Relaxed crystal structures

Ca2RuOs2B5 (C2), relaxed in r2SCAN:
{"group": "C2", "cell": {"a": 10.446, "b": 4.058, "c": 7.989, "beta": 124.5}, "sites": [["Ca", "4c", 0.1597, 0, 0.7604], ["Ru", "2a", 0, 0.7753, 0], ["Os", "4c", 0.1336, 0.5095, 0.4026], ["B", "2b", 0, 0.5015, 0.5], ["B", "4c", 0.03, 0.2704, 0.1203], ["B", "4c", 0.1446, 0.9918, 0.3124]]}

Ca3Rh8B6 (Fmmm), relaxed in r2SCAN:
{"group": "Fmmm", "cell": {"a": 5.499, "b": 9.726, "c": 17.01}, "sites": [["Ca", "4a", 0, 0, 0], ["Ca", "8i", 0, 0, 0.1821], ["Rh", "16j", 0.25, 0.25, 0.0848], ["Rh", "8i", 0, 0, 0.4135], ["Rh", "8f", 0.25, 0.25, 0.25], ["B", "8h", 0, 0.3335, 0], ["B", "16m", 0, 0.3399, 0.1712]]}

CaRuRh2B2 (Cmmm), relaxed in r2SCAN:
{"group": "Cmmm", "cell": {"a": 5.517, "b": 9.711, "c": 2.919}, "sites": [["Ca", "2a", 0, 0, 0], ["Ru", "2c", 0.5, 0, 0.5], ["Rh", "4f", 0.25, 0.25, 0.5], ["B", "4i", 0, 0.3379, 0]]}

CaCo3B2 (P6/mmm), relaxed in r2SCAN:
{"group": "P6/mmm", "cell": {"a": 5.167, "c": 2.739}, "sites": [["Ca", "1a", 0, 0, 0], ["Co", "3g", 0.5, 0, 0.5], ["B", "2c", "1/3", "2/3", 0]]}

CaCo2NiB2 (Cmmm), relaxed in r2SCAN:
{"group": "Cmmm", "cell": {"a": 5.132, "b": 8.749, "c": 2.874}, "sites": [["Ca", "2a", 0, 0, 0], ["Ni", "2c", 0.5, 0, 0.5], ["Co", "4f", 0.25, 0.25, 0.5], ["B", "4i", 0, 0.3282, 0]]}

CaCo2NiB2 (Cmmm), no spin, relaxed in r2SCAN:
{"group": "Cmmm", "cell": {"a": 5.139, "b": 8.773, "c": 2.841}, "sites": [["Ca", "2a", 0, 0, 0], ["Ni", "2c", 0.5, 0, 0.5], ["Co", "4f", 0.25, 0.25, 0.5], ["B", "4i", 0, 0.329, 0]]}

CaCo2RhB2 (Cmmm), relaxed in r2SCAN:
{"group": "Cmmm", "cell": {"a": 5.172, "b": 9.27, "c": 2.852}, "sites": [["Ca", "2a", 0, 0, 0], ["Rh", "2c", 0.5, 0, 0.5], ["Co", "4f", 0.25, 0.25, 0.5], ["B", "4i", 0, 0.3214, 0]]}

Ca3Co7Ni2B6 (Cmmm), relaxed in r2SCAN:
{"group": "Cmmm", "cell": {"a": 5.137, "b": 8.788, "c": 8.522}, "sites": [["Ca", "2a", 0, 0, 0], ["Ca", "4k", 0, 0, 0.3346], ["Co", "2c", 0.5, 0, 0.5], ["Ni", "4l", 0, 0.5, 0.1685], ["Co", "4f", 0.25, 0.25, 0.5], ["Co", "8m", 0.25, 0.25, 0.1673], ["B", "4i", 0, 0.327, 0], ["B", "8n", 0, 0.3306, 0.3353]]}

LiCaCo2B2 (Cmmm), relaxed in r2SCAN:
{"group": "Cmmm", "cell": {"a": 4.709, "b": 9.246, "c": 3.285}, "sites": [["Ca", "2a", 0, 0, 0], ["Li", "2c", 0.5, 0, 0.5], ["Co", "4f", 0.25, 0.25, 0.5], ["B", "4i", 0, 0.2846, 0]]}

CaCo2BeB2 (Cmmm), relaxed in r2SCAN:
{"group": "Cmmm", "cell": {"a": 5.114, "b": 8.42, "c": 2.916}, "sites": [["Ca", "2a", 0, 0, 0], ["Be", "2c", 0.5, 0, 0.5], ["Co", "4f", 0.25, 0.25, 0.5], ["B", "4i", 0, 0.3309, 0]]}

CaFeCo2B2 (Cmmm), relaxed in r2SCAN:
{"group": "Cmmm", "cell": {"a": 5.217, "b": 8.746, "c": 2.909}, "sites": [["Ca", "2a", 0, 0, 0], ["Fe", "2c", 0.5, 0, 0.5], ["Co", "4f", 0.25, 0.25, 0.5], ["B", "4i", 0, 0.3283, 0]]}
